Relaxed crystal structures

Nb2CS (P63/mmc), relaxed in LDA:
{"group": "P6_3/mmc", "cell": {"a": 3.248, "c": 11.512}, "sites": [["Nb", "4f", "1/3", "2/3", 0.0963], ["S", "2d", "1/3", "2/3", 0.75], ["C", "2a", 0, 0, 0]]}

HfNbS (Pnma), relaxed in r2SCAN:
{"group": "Pnma", "cell": {"a": 6.927, "b": 3.41, "c": 8.443}, "sites": [["Hf", "4c", 0.015, 0.25, 0.6694], ["Nb", "4c", 0.1519, 0.25, 0.0542], ["S", "4c", 0.7783, 0.25, 0.1605]]}

Nb2PS (Pmm2), relaxed in r2SCAN:
{"group": "Pmm2", "cell": {"a": 3.29, "b": 3.333, "c": 5.768}, "sites": [["Nb", "1a", 0, 0, 0], ["Nb", "1b", 0, 0.5, 0.4977], ["P", "1c", 0.5, 0, 0.3321], ["S", "1d", 0.5, 0.5, 0.8325]]}

Nb2SiS (Pmm2), relaxed in r2SCAN:
{"group": "Pmm2", "cell": {"a": 3.363, "b": 3.339, "c": 5.804}, "sites": [["Nb", "1a", 0, 0, 0], ["Nb", "1b", 0, 0.5, 0.5071], ["Si", "1c", 0.5, 0, 0.3358], ["S", "1d", 0.5, 0.5, 0.8364]]}

Nb7S8 (P-6m2), relaxed in r2SCAN:
{"group": "P-6m2", "cell": {"a": 6.627, "c": 6.493}, "sites": [["Nb", "1b", 0, 0, 0.5], ["Nb", "3j", 0.5002, 0.4998, 0], ["Nb", "3k", 0.4949, 0.5051, 0.5], ["S", "2i", "2/3", "1/3", 0.2505], ["S", "6n", 0.162, 0.838, 0.2452]]}

Nb2PS (Imm2), relaxed in r2SCAN:
{"group": "Imm2", "cell": {"a": 3.322, "b": 3.326, "c": 11.418}, "sites": [["Nb", "2a", 0, 0, 0], ["Nb", "2b", 0, 0.5, 0.2513], ["P", "2a", 0, 0, 0.4188], ["S", "2b", 0, 0.5, 0.6695]]}

HfNb2S3 (P-62m), relaxed in r2SCAN:
{"group": "P-62m", "cell": {"a": 5.784, "c": 3.339}, "sites": [["Hf", "1a", 0, 0, 0], ["Nb", "2c", "1/3", "2/3", 0], ["S", "3g", 0.3378, 0, 0.5]]}

Nb2PS (P-6m2), relaxed in r2SCAN:
{"group": "P-6m2", "cell": {"a": 3.326, "c": 6.602}, "sites": [["Nb", "2g", 0, 0, 0.2479], ["P", "1c", "1/3", "2/3", 0], ["S", "1d", "1/3", "2/3", 0.5]]}
